Relaxed structures: C2/c LuNbO4(010) on Pbca ZnAs(100)

2 cells of LuNbO4(010) on 1 of ZnAs(100), with [100] along [010]; the film is strained by +4.4% and +0.6% in the plane and −1.5% along its normal. The learned potential PET-MAD placed the film on the substrate, for up to three pairs of terminations. DFT then relaxed up to 6 Å on each side of the interface, with the rest of the substrate held and the rest of the film rigid, and the same atoms of each slab alone.

The interface (32 As, 16 Lu, 16 Nb, 64 O and 32 Zn atoms), relaxed in r2SCAN+rVV10:
160
Lattice="7.2148 0 0 0 7.5307 0 0 0 57.6" pbc="T T F"
As 6.649 0.799 6.972
As 4.177 4.56 6.968
Zn 0.923 2.309 8.071
Zn 2.693 6.079 8.063
Zn 4.716 1.163 8.382
Zn 6.116 4.926 8.372
As 3.153 3.084 8.644
As 0.464 6.848 8.645
As 6.699 3.058 10.028
As 4.129 6.817 10.027
Zn 0.83 0.99 10.654
Zn 2.783 4.752 10.651
Zn 4.444 2.757 10.984
Zn 6.385 6.522 10.982
As 3.075 0.784 11.618
As 0.539 4.55 11.618
As 6.681 0.765 12.857
As 4.141 4.53 12.857
Zn 0.836 2.761 13.414
Zn 2.771 6.526 13.414
Zn 4.444 1.005 13.855
Zn 6.379 4.77 13.855
As 3.074 3.001 14.412
As 0.534 6.766 14.412
As 6.681 3.001 15.688
As 4.141 6.766 15.688
Zn 0.836 1.005 16.245
Zn 2.771 4.77 16.245
Zn 4.444 2.761 16.685
Zn 6.379 6.526 16.685
As 3.074 0.765 17.242
As 0.534 4.53 17.242
As 6.681 0.765 18.518
As 4.141 4.53 18.518
Zn 0.836 2.761 19.075
Zn 2.771 6.526 19.075
Zn 4.444 1.005 19.516
Zn 6.379 4.77 19.516
As 3.074 3.001 20.073
As 0.534 6.766 20.073
As 6.681 3.001 21.349
As 4.141 6.766 21.349
Zn 0.836 1.005 21.906
Zn 2.771 4.77 21.906
Zn 4.444 2.761 22.346
Zn 6.379 6.526 22.346
As 3.074 0.765 22.903
As 0.534 4.53 22.903
As 6.698 0.753 24.165
As 4.115 4.524 24.163
Zn 0.888 2.735 24.701
Zn 2.727 6.511 24.721
Zn 6.365 4.739 25.142
Zn 4.457 0.972 25.165
As 3.111 2.99 25.754
As 0.494 6.759 25.764
As 6.758 3.018 27.018
As 4.06 6.782 27.069
Zn 1.078 1.109 27.31
Zn 2.544 4.848 27.321
Zn 4.752 2.464 28.172
Zn 6.132 6.285 28.159
As 3.088 0.844 28.625
As 0.513 4.583 28.587
O 5.771 7.006 30.145
O 5.259 3.072 30.167
O 2.279 3.144 30.366
O 1.542 6.657 30.386
Lu 0.17 3.252 31.195
Lu 3.63 6.999 31.206
Nb 3.796 3.177 31.32
Nb 0.022 6.936 31.306
O 0.291 1.199 32.002
O 3.91 4.973 32.03
O 3.583 1.418 32.177
O 7.099 5.187 32.167
O 5.641 3.01 32.824
O 5.368 7.151 32.806
O 1.714 3.403 32.874
O 2.072 6.784 32.894
Nb 5.44 1.323 33.699
Nb 1.844 5.098 33.742
Lu 1.863 1.335 33.8
Lu 5.475 5.099 33.803
O 7.002 1.011 34.693
O 3.406 4.773 34.723
O 3.938 1.657 34.757
O 0.319 5.433 34.767
O 1.551 2.929 35.483
O 5.768 3.537 35.484
O 5.158 6.695 35.483
O 2.161 7.302 35.484
Lu 3.661 3.23 36.412
Lu 0.053 6.995 36.412
Nb 0.052 3.23 36.549
Nb 3.659 6.995 36.549
O 3.845 1.166 37.417
O 7.082 1.528 37.422
O 0.237 4.931 37.417
O 3.474 5.293 37.422
O 2.042 3.049 38.088
O 5.278 3.41 38.082
O 5.65 6.815 38.088
O 1.671 7.176 38.082
Nb 1.855 1.346 38.955
Nb 5.462 5.112 38.955
Lu 5.464 1.349 39.092
Lu 1.857 5.114 39.092
O 3.353 1.046 40.021
O 0.356 1.653 40.02
O 6.96 4.811 40.021
O 3.963 5.418 40.02
O 5.158 2.929 40.759
O 2.161 3.537 40.761
O 1.551 6.695 40.759
O 5.768 7.302 40.761
Lu 0.053 3.23 41.689
Lu 3.661 6.995 41.689
Nb 3.659 3.23 41.826
Nb 0.052 6.995 41.826
O 0.237 1.166 42.694
O 3.474 1.528 42.698
O 3.845 4.931 42.694
O 7.082 5.293 42.698
O 5.65 3.049 43.364
O 1.671 3.41 43.359
O 2.042 6.815 43.364
O 5.278 7.176 43.359
Nb 5.462 1.346 44.232
Nb 1.855 5.112 44.232
Lu 1.857 1.349 44.369
Lu 5.464 5.114 44.369
O 6.96 1.046 45.298
O 3.963 1.653 45.297
O 3.353 4.811 45.298
O 0.356 5.418 45.297
O 1.576 2.904 46.093
O 5.737 3.562 46.098
O 5.184 6.669 46.093
O 2.13 7.327 46.098
Lu 3.657 3.232 47.008
Lu 0.05 6.997 47.008
Nb 0.05 3.23 47.128
Nb 3.658 6.996 47.128
O 3.841 1.174 47.957
O 7.067 1.523 47.957
O 0.234 4.94 47.957
O 3.46 5.289 47.957
O 1.976 3.093 48.764
O 5.318 3.373 48.769
O 5.584 6.859 48.764
O 1.711 7.139 48.769
Nb 1.843 1.351 49.62
Lu 5.449 1.35 49.594
Lu 1.842 5.115 49.594
Nb 5.451 5.117 49.62
O 3.397 1.298 50.592
O 0.288 1.411 50.59
O 7.004 5.064 50.592
O 3.896 5.177 50.59

The strained slab of C2/c LuNbO4(010) alone (16 Lu, 16 Nb and 64 O atoms), relaxed in r2SCAN+rVV10:
96
Lattice="7.2148 0 0 0 7.5307 0 0 0 33.6" pbc="T T F"
O 5.208 3.146 6.665
O 2.105 3.279 6.664
O 1.601 6.911 6.665
O 5.712 7.045 6.664
Nb 3.656 3.212 7.63
Nb 0.048 6.977 7.63
Lu 0.049 3.212 7.663
Lu 3.656 6.977 7.663
O 0.201 1.2 8.474
O 3.504 1.457 8.471
O 3.809 4.966 8.474
O 7.111 5.223 8.471
O 5.655 3.034 9.273
O 1.662 3.389 9.272
O 2.048 6.8 9.273
O 5.27 7.154 9.272
Nb 5.466 1.328 10.113
Nb 1.858 5.094 10.113
Lu 1.857 1.329 10.204
Lu 5.465 5.094 10.204
O 7.002 1 11.131
O 3.928 1.658 11.127
O 3.394 4.766 11.131
O 0.32 5.423 11.127
O 1.553 2.907 11.892
O 5.77 3.515 11.893
O 5.16 6.673 11.892
O 2.163 7.28 11.893
Lu 3.663 3.208 12.821
Lu 0.055 6.973 12.821
Nb 0.054 3.208 12.958
Nb 3.661 6.973 12.958
O 3.847 1.144 13.827
O 7.084 1.506 13.831
O 0.239 4.909 13.827
O 3.476 5.271 13.831
O 2.045 3.027 14.497
O 5.28 3.388 14.491
O 5.652 6.793 14.497
O 1.673 7.154 14.491
Nb 1.857 1.324 15.365
Nb 5.464 5.09 15.365
Lu 5.466 1.327 15.501
Lu 1.859 5.092 15.501
O 3.355 1.024 16.431
O 0.358 1.631 16.429
O 6.963 4.789 16.431
O 3.966 5.396 16.429
O 5.16 2.907 17.169
O 2.163 3.515 17.17
O 1.553 6.673 17.169
O 5.77 7.28 17.17
Lu 0.055 3.208 18.098
Lu 3.663 6.973 18.098
Nb 3.661 3.208 18.235
Nb 0.054 6.973 18.235
O 0.239 1.144 19.103
O 3.476 1.506 19.108
O 3.847 4.909 19.103
O 7.084 5.271 19.108
O 5.652 3.027 19.774
O 1.673 3.388 19.768
O 2.045 6.793 19.774
O 5.28 7.154 19.768
Nb 5.464 1.324 20.641
Nb 1.857 5.09 20.641
Lu 1.859 1.327 20.778
Lu 5.466 5.092 20.778
O 6.963 1.024 21.707
O 3.966 1.631 21.706
O 3.355 4.789 21.707
O 0.358 5.396 21.706
O 1.579 2.881 22.503
O 5.74 3.54 22.507
O 5.186 6.647 22.503
O 2.132 7.305 22.507
Lu 3.659 3.21 23.417
Lu 0.052 6.975 23.417
Nb 0.053 3.208 23.537
Nb 3.66 6.974 23.537
O 3.843 1.152 24.366
O 7.07 1.501 24.366
O 0.236 4.918 24.366
O 3.462 5.266 24.366
O 1.978 3.071 25.173
O 5.32 3.351 25.179
O 5.586 6.837 25.173
O 1.713 7.117 25.179
Nb 1.846 1.329 26.03
Lu 5.451 1.328 26.003
Lu 1.844 5.093 26.003
Nb 5.453 5.095 26.03
O 3.399 1.276 27.001
O 0.29 1.389 26.999
O 7.007 5.042 27.001
O 3.898 5.155 26.999
